Relaxed structures: Pm-3m PrMg(100) on Fm-3m TiN(100)

5 cells of PrMg(100) on 9 of TiN(100), with [02-1] along [011]; the film is strained by +2.7% and +2.7% in the plane and −5.2% along its normal. The learned potential PET-MAD placed the film on the substrate, for up to three pairs of terminations. DFT then relaxed up to 6 Å on each side of the interface, with the rest of the substrate held and the rest of the film rigid, and the same atoms of each slab alone.

The interface (15 Mg, 54 N, 15 Pr and 54 Ti atoms), relaxed in r2SCAN+rVV10:
138
Lattice="8.9787 0 0 0 8.9787 0 0 0 35.84" pbc="T T F"
N 0.001 0 7.118
N 2.994 0 7.118
N 5.987 0 7.118
N 0.001 2.993 7.118
N 2.994 2.993 7.118
N 5.987 2.993 7.118
N 0.001 5.985 7.118
N 2.994 5.985 7.118
N 5.987 5.985 7.118
Ti 1.496 1.494 7.3
Ti 4.489 1.494 7.3
Ti 7.482 1.494 7.3
Ti 1.496 4.487 7.3
Ti 4.489 4.487 7.3
Ti 7.482 4.487 7.3
Ti 1.496 7.48 7.3
Ti 4.489 7.48 7.3
Ti 7.482 7.48 7.3
N 1.496 1.495 9.281
N 4.489 1.495 9.281
N 7.482 1.495 9.281
Ti 2.991 2.991 9.301
Ti 5.984 2.991 9.301
Ti 8.976 2.991 9.301
N 1.496 4.488 9.281
N 4.489 4.488 9.281
N 7.482 4.488 9.281
Ti 2.991 5.984 9.301
Ti 5.984 5.984 9.301
Ti 8.976 5.984 9.301
N 1.496 7.481 9.281
N 4.489 7.481 9.281
N 7.482 7.481 9.281
Ti 2.991 8.977 9.301
Ti 5.984 8.977 9.301
Ti 8.976 8.977 9.301
Ti 1.494 1.496 11.381
Ti 4.487 1.496 11.381
Ti 7.48 1.496 11.381
N -0.001 2.992 11.411
N 2.992 2.992 11.411
N 5.985 2.992 11.411
Ti 1.494 4.489 11.381
Ti 4.487 4.489 11.381
Ti 7.48 4.489 11.381
N -0.001 5.984 11.411
N 2.992 5.984 11.411
N 5.985 5.984 11.411
Ti 1.494 7.482 11.381
Ti 4.487 7.482 11.381
Ti 7.48 7.482 11.381
N -0.001 8.977 11.411
N 2.992 8.977 11.411
N 5.985 8.977 11.411
Ti 2.992 -0.001 13.507
Ti 5.984 0.001 13.509
N 1.492 1.497 13.479
N 4.489 1.499 13.479
N 7.48 1.494 13.488
Ti 2.99 2.991 13.508
Ti 5.985 2.995 13.503
Ti 8.974 2.993 13.503
N 1.497 4.487 13.488
N 4.487 4.49 13.488
N 7.481 4.489 13.484
Ti 2.994 5.986 13.509
Ti 5.987 5.985 13.503
Ti 8.977 5.982 13.503
N 1.494 7.478 13.479
N 4.491 7.48 13.479
N 7.482 7.483 13.488
Ti 0 8.976 13.509
N 2.992 0 15.595
N 5.992 0.006 15.614
Ti 1.488 1.491 15.589
Ti 4.483 1.503 15.589
Ti 7.476 1.511 15.594
N 2.985 3.001 15.614
N 5.983 2.997 15.622
N 8.973 2.992 15.622
Ti 1.481 4.484 15.594
Ti 4.502 4.495 15.594
Ti 7.48 4.489 15.598
N 0 5.982 15.622
N 2.997 5.978 15.614
N 5.988 5.987 15.622
Ti 1.5 7.476 15.589
Ti 4.494 7.487 15.589
Ti 7.486 7.468 15.594
N 8.969 8.973 15.614
Ti 2.991 0 17.602
Ti 6.022 0.025 17.62
Ti 2.967 3.03 17.62
Ti 3.016 5.949 17.62
Ti 8.94 8.954 17.62
N 1.483 1.47 17.708
N 4.461 1.509 17.708
Ti 5.954 3 17.659
Ti 8.97 2.963 17.659
N 7.481 4.489 17.675
Ti 0.029 5.979 17.659
Ti 5.991 6.016 17.659
N 1.522 7.47 17.708
N 4.5 7.509 17.708
N 7.466 1.502 17.823
N 1.49 4.475 17.823
N 4.493 4.504 17.823
N 7.495 7.477 17.823
Mg 7.481 4.49 19.742
Mg 1.303 1.25 19.815
Mg 4.241 1.69 19.815
Mg 1.742 7.29 19.815
Mg 4.68 7.73 19.815
Pr 7.231 1.54 20.599
Pr 1.453 4.24 20.6
Pr 4.531 4.74 20.598
Pr 7.731 7.441 20.599
Pr 2.993 0.002 22.032
Mg 7.482 4.492 22.89
Mg 0.227 0.969 23.136
Mg 3.957 2.769 23.136
Mg 2.028 6.215 23.135
Mg 5.76 8.018 23.136
Pr 2.992 0.004 25.025
Pr 6.584 1.799 25.025
Pr 1.197 3.595 25.025
Pr 4.788 5.391 25.025
Pr 8.38 7.186 25.025
Mg 0.303 0.901 26.911
Mg 3.894 2.697 26.911
Mg 7.486 4.492 26.911
Mg 2.099 6.288 26.911
Mg 5.69 8.084 26.911
Pr 6.587 1.794 28.696
Pr 1.2 3.59 28.696
Pr 4.792 5.385 28.696
Pr 8.383 7.181 28.696
Pr 2.996 8.977 28.696

The strained slab of Pm-3m PrMg(100) alone (15 Mg and 15 Pr atoms), relaxed in r2SCAN+rVV10:
30
Lattice="8.9787 0 0 0 8.9787 0 0 0 23.04" pbc="T T F"
Mg 0.344 0.88 6.795
Mg 3.873 2.718 6.801
Mg 7.469 4.543 6.798
Mg 2.112 6.294 6.811
Mg 5.697 8.033 6.802
Pr 3.007 0.01 8.735
Pr 6.589 1.801 8.714
Pr 1.187 3.6 8.729
Pr 4.788 5.387 8.743
Pr 8.389 7.193 8.737
Mg 0.301 0.906 10.662
Mg 3.894 2.699 10.66
Mg 7.484 4.495 10.663
Mg 2.097 6.293 10.659
Mg 5.694 8.093 10.663
Pr 2.992 0.009 12.574
Pr 6.583 1.805 12.574
Pr 1.196 3.601 12.574
Pr 4.788 5.397 12.574
Pr 8.379 7.192 12.574
Mg 0.302 0.907 14.46
Mg 3.894 2.703 14.46
Mg 7.486 4.498 14.46
Mg 2.098 6.294 14.46
Mg 5.69 8.09 14.46
Pr 2.995 0.004 16.245
Pr 6.587 1.8 16.245
Pr 1.2 3.596 16.245
Pr 4.791 5.391 16.245
Pr 8.383 7.187 16.245

The interface (15 Mg, 54 N, 15 Pr and 54 Ti atoms), relaxed in r2SCAN+rVV10:
138
Lattice="8.9787 0 0 0 8.9787 0 0 0 36" pbc="T T F"
N 0.001 0 6.57
N 2.994 0 6.57
N 5.987 0 6.57
N 0.001 2.993 6.57
N 2.994 2.993 6.57
N 5.987 2.993 6.57
N 0.001 5.985 6.57
N 2.994 5.985 6.57
N 5.987 5.985 6.57
Ti 1.496 1.494 6.752
Ti 4.489 1.494 6.752
Ti 7.482 1.494 6.752
Ti 1.496 4.487 6.752
Ti 4.489 4.487 6.752
Ti 7.482 4.487 6.752
Ti 1.496 7.48 6.752
Ti 4.489 7.48 6.752
Ti 7.482 7.48 6.752
N 1.496 1.495 8.733
N 4.489 1.495 8.733
N 7.482 1.495 8.733
N 1.496 4.488 8.733
N 4.489 4.488 8.733
N 7.482 4.488 8.733
N 1.496 7.481 8.733
N 4.489 7.481 8.733
N 7.482 7.481 8.733
Ti 2.991 2.991 8.753
Ti 5.984 2.991 8.753
Ti 8.976 2.991 8.753
Ti 2.991 5.984 8.753
Ti 5.984 5.984 8.753
Ti 8.976 5.984 8.753
Ti 2.991 8.977 8.753
Ti 5.984 8.977 8.753
Ti 8.976 8.977 8.753
Ti 1.494 1.496 10.833
Ti 4.487 1.496 10.833
Ti 7.48 1.496 10.833
Ti 1.494 4.489 10.833
Ti 4.487 4.489 10.833
Ti 7.48 4.489 10.833
Ti 1.494 7.482 10.833
Ti 4.487 7.482 10.833
Ti 7.48 7.482 10.833
N -0.001 2.992 10.863
N 2.992 2.992 10.863
N 5.985 2.992 10.863
N -0.001 5.984 10.863
N 2.992 5.984 10.863
N 5.985 5.984 10.863
N -0.001 8.977 10.863
N 2.992 8.977 10.863
N 5.985 8.977 10.863
N 1.495 1.496 12.917
N 4.486 1.494 12.941
N 7.482 1.497 12.941
N 1.496 4.487 12.941
N 4.486 4.489 12.929
N 7.48 4.487 12.929
Ti 5.984 5.985 12.95
N 1.493 7.483 12.941
N 4.488 7.483 12.929
N 7.482 7.481 12.929
Ti 2.991 0 12.967
Ti 5.989 0.003 12.975
Ti 2.99 2.992 12.967
Ti 5.98 2.988 12.976
Ti 8.977 2.991 12.967
Ti 0.002 5.981 12.975
Ti 2.988 5.989 12.975
Ti -0.001 8.978 12.967
Ti 1.494 1.496 14.998
Ti 4.471 4.49 15.018
Ti 7.478 4.473 15.018
N 5.984 5.986 14.997
Ti 4.488 7.499 15.018
Ti 7.497 7.481 15.017
N 8.97 0.006 15.059
Ti 4.51 1.479 15.055
Ti 7.457 1.514 15.055
N 0.004 3 15.06
N 2.998 2.987 15.06
N 5.976 2.994 15.084
Ti 1.512 4.512 15.055
N 2.992 5.994 15.084
N 8.976 5.977 15.084
Ti 1.477 7.459 15.055
N 2.985 8.972 15.059
N 5.992 8.977 15.084
Ti 5.984 5.987 16.931
Ti 8.974 0.046 17.032
Ti 2.994 2.947 17.032
Ti 0.043 2.996 17.032
Ti 2.945 8.976 17.032
Ti 5.92 3.046 17.101
Ti 8.923 5.921 17.1
Ti 3.045 6.05 17.101
Ti 6.048 8.924 17.1
N 1.494 1.497 17.192
N 4.468 1.472 17.285
N 7.5 1.52 17.285
N 1.518 4.469 17.285
N 4.482 4.525 17.267
N 7.444 4.484 17.267
N 7.487 7.447 17.265
N 1.47 7.502 17.285
N 4.522 7.489 17.265
Pr 5.987 5.96 19.74
Pr 4.266 0.875 19.76
Pr 7.704 2.104 19.762
Pr 2.107 4.261 19.761
Pr 0.879 7.7 19.761
Mg 1.497 1.489 21.691
Mg 5.081 3.419 21.695
Mg 8.542 5.077 21.695
Mg 3.43 6.878 21.689
Mg 6.883 8.53 21.688
Pr 4.193 0.62 23.514
Pr 7.776 2.351 23.513
Pr 2.36 4.186 23.514
Pr 0.629 7.77 23.513
Pr 5.984 5.976 23.585
Mg 1.495 1.487 25.387
Mg 5.086 3.283 25.387
Mg 8.678 5.079 25.387
Mg 3.291 6.874 25.387
Mg 6.882 8.67 25.387
Pr 4.19 0.588 27.328
Pr 7.781 2.384 27.328
Pr 2.394 4.179 27.328
Pr 5.985 5.975 27.328
Pr 0.598 7.771 27.328
Mg 1.501 1.483 29.261
Mg 5.092 3.279 29.261
Mg 8.684 5.074 29.261
Mg 3.297 6.87 29.261
Mg 6.888 8.666 29.261

The strained slab of Pm-3m PrMg(100) alone (15 Mg and 15 Pr atoms), relaxed in r2SCAN+rVV10:
30
Lattice="8.9787 0 0 0 8.9787 0 0 0 23.04" pbc="T T F"
Pr 4.186 0.593 6.878
Pr 7.777 2.389 6.878
Pr 2.39 4.185 6.878
Pr 5.981 5.98 6.878
Pr 0.594 7.776 6.878
Mg 1.492 1.49 8.654
Mg 5.084 3.286 8.654
Mg 8.675 5.082 8.654
Mg 3.288 6.878 8.654
Mg 6.88 8.674 8.654
Pr 4.186 0.593 10.494
Pr 7.778 2.389 10.494
Pr 2.39 4.184 10.494
Pr 5.982 5.98 10.494
Pr 0.595 7.776 10.494
Mg 1.492 1.492 12.378
Mg 5.084 3.287 12.378
Mg 8.675 5.083 12.378
Mg 3.288 6.879 12.378
Mg 6.879 8.675 12.378
Pr 4.187 0.592 14.318
Pr 7.778 2.388 14.318
Pr 2.391 4.184 14.318
Pr 5.983 5.979 14.318
Pr 0.595 7.775 14.318
Mg 1.498 1.487 16.251
Mg 5.09 3.283 16.251
Mg 8.681 5.079 16.251
Mg 3.294 6.874 16.251
Mg 6.885 8.67 16.251
